Relaxed crystal structures

SrPdBi (Pnma), relaxed in r2SCAN+rVV10:
{"group": "Pnma", "cell": {"a": 7.855, "b": 4.84, "c": 8.2}, "sites": [["Sr", "4c", -0.01, 0.25, 0.6999], ["Pd", "4c", 0.1875, 0.25, 0.0819], ["Bi", "4c", 0.8101, 0.25, 0.0915]]}

K2PdBi (Cmcm), relaxed in r2SCAN+rVV10:
{"group": "Cmcm", "cell": {"a": 10.58, "b": 7.943, "c": 6.162}, "sites": [["K", "8g", 0.1714, 0.6732, 0.25], ["Pd", "4a", 0, 0, 0], ["Bi", "4c", 0, 0.2747, 0.25]]}

CsPd3Bi3 (P63/m), relaxed in r2SCAN+rVV10:
{"group": "P6_3/m", "cell": {"a": 10.229, "c": 4.634}, "sites": [["Cs", "2c", "1/3", "2/3", 0.25], ["Pd", "6h", 0.1531, 0.1814, 0.25], ["Bi", "6h", 0.3352, 0.0551, 0.25]]}

Cs2Pd3Bi3 (P-6m2), no spin, relaxed in r2SCAN+rVV10:
{"group": "P-6m2", "cell": {"a": 11.423, "c": 4.769}, "sites": [["Cs", "3k", 0.5407, 0.4593, 0.5], ["Cs", "1c", "1/3", "2/3", 0], ["Pd", "3k", 0.9118, 0.0882, 0.5], ["Pd", "3j", 0.09, 0.91, 0], ["Bi", "3j", 0.8413, 0.1587, 0], ["Bi", "3k", 0.1602, 0.8398, 0.5]]}

Pd3Tl2Bi (P6/mmm), relaxed in r2SCAN+rVV10:
{"group": "P6/mmm", "cell": {"a": 5.729, "c": 4.561}, "sites": [["Pd", "3f", 0.5, 0, 0], ["Bi", "1a", 0, 0, 0], ["Tl", "2d", "1/3", "2/3", 0.5]]}

K2Pd3Bi3 (P-6m2), no spin, relaxed in r2SCAN+rVV10:
{"group": "P-6m2", "cell": {"a": 10.744, "c": 4.729}, "sites": [["K", "3k", 0.5407, 0.4593, 0.5], ["K", "1c", "1/3", "2/3", 0], ["Pd", "3k", 0.9062, 0.0938, 0.5], ["Pd", "3j", 0.0933, 0.9067, 0], ["Bi", "3j", 0.8297, 0.1703, 0], ["Bi", "3k", 0.1707, 0.8293, 0.5]]}

KPdBi (Cmcm), relaxed in r2SCAN+rVV10:
{"group": "Cmcm", "cell": {"a": 3.443, "b": 13.987, "c": 6.823}, "sites": [["K", "4c", 0, 0.3325, 0.25], ["Pd", "4a", 0, 0, 0], ["Bi", "4c", 0, 0.5996, 0.25]]}

K3Pd4Bi4 (Pm), relaxed in r2SCAN+rVV10:
{"group": "Pm", "cell": {"a": 6.745, "b": 6.697, "c": 7.317, "beta": 103.17}, "sites": [["K", "1b", 0.334, 0.5, 0.335], ["K", "1b", 0.8384, 0.5, 0.3514], ["K", "1a", 0.1926, 0, 0.6671], ["Pd", "2c", -0.0263, 0.2512, 0.0003], ["Pd", "2c", 0.5217, 0.2545, 0.005], ["Bi", "1a", 0.2926, 0, 0.1848], ["Bi", "1a", 0.799, 0, 0.2141], ["Bi", "1b", 0.2019, 0.5, 0.8189], ["Bi", "1b", 0.6926, 0.5, 0.7872]]}

CsPdBi (Cmcm), no spin, relaxed in r2SCAN+rVV10:
{"group": "Cmcm", "cell": {"a": 3.567, "b": 15.093, "c": 7.016}, "sites": [["Cs", "4c", 0, 0.3238, 0.25], ["Pd", "4a", 0, 0, 0], ["Bi", "4c", 0, 0.5843, 0.25]]}

Cs2Pd3Bi3 (P-6m2), relaxed in r2SCAN+rVV10:
{"group": "P-6m2", "cell": {"a": 11.417, "c": 4.769}, "sites": [["Cs", "3k", 0.5407, 0.4593, 0.5], ["Cs", "1c", "1/3", "2/3", 0], ["Pd", "3k", 0.9119, 0.0881, 0.5], ["Pd", "3j", 0.0901, 0.9099, 0], ["Bi", "3j", 0.8413, 0.1587, 0], ["Bi", "3k", 0.1603, 0.8397, 0.5]]}

Cs2Pd3Bi3 (P-6m2), relaxed in PBEsol:
{"group": "P-6m2", "cell": {"a": 11.468, "c": 4.71}, "sites": [["Cs", "3k", 0.5393, 0.4607, 0.5], ["Cs", "1c", "1/3", "2/3", 0], ["Pd", "3k", 0.9136, 0.0864, 0.5], ["Pd", "3j", 0.0869, 0.9131, 0], ["Bi", "3j", 0.8415, 0.1585, 0], ["Bi", "3k", 0.1595, 0.8405, 0.5]]}
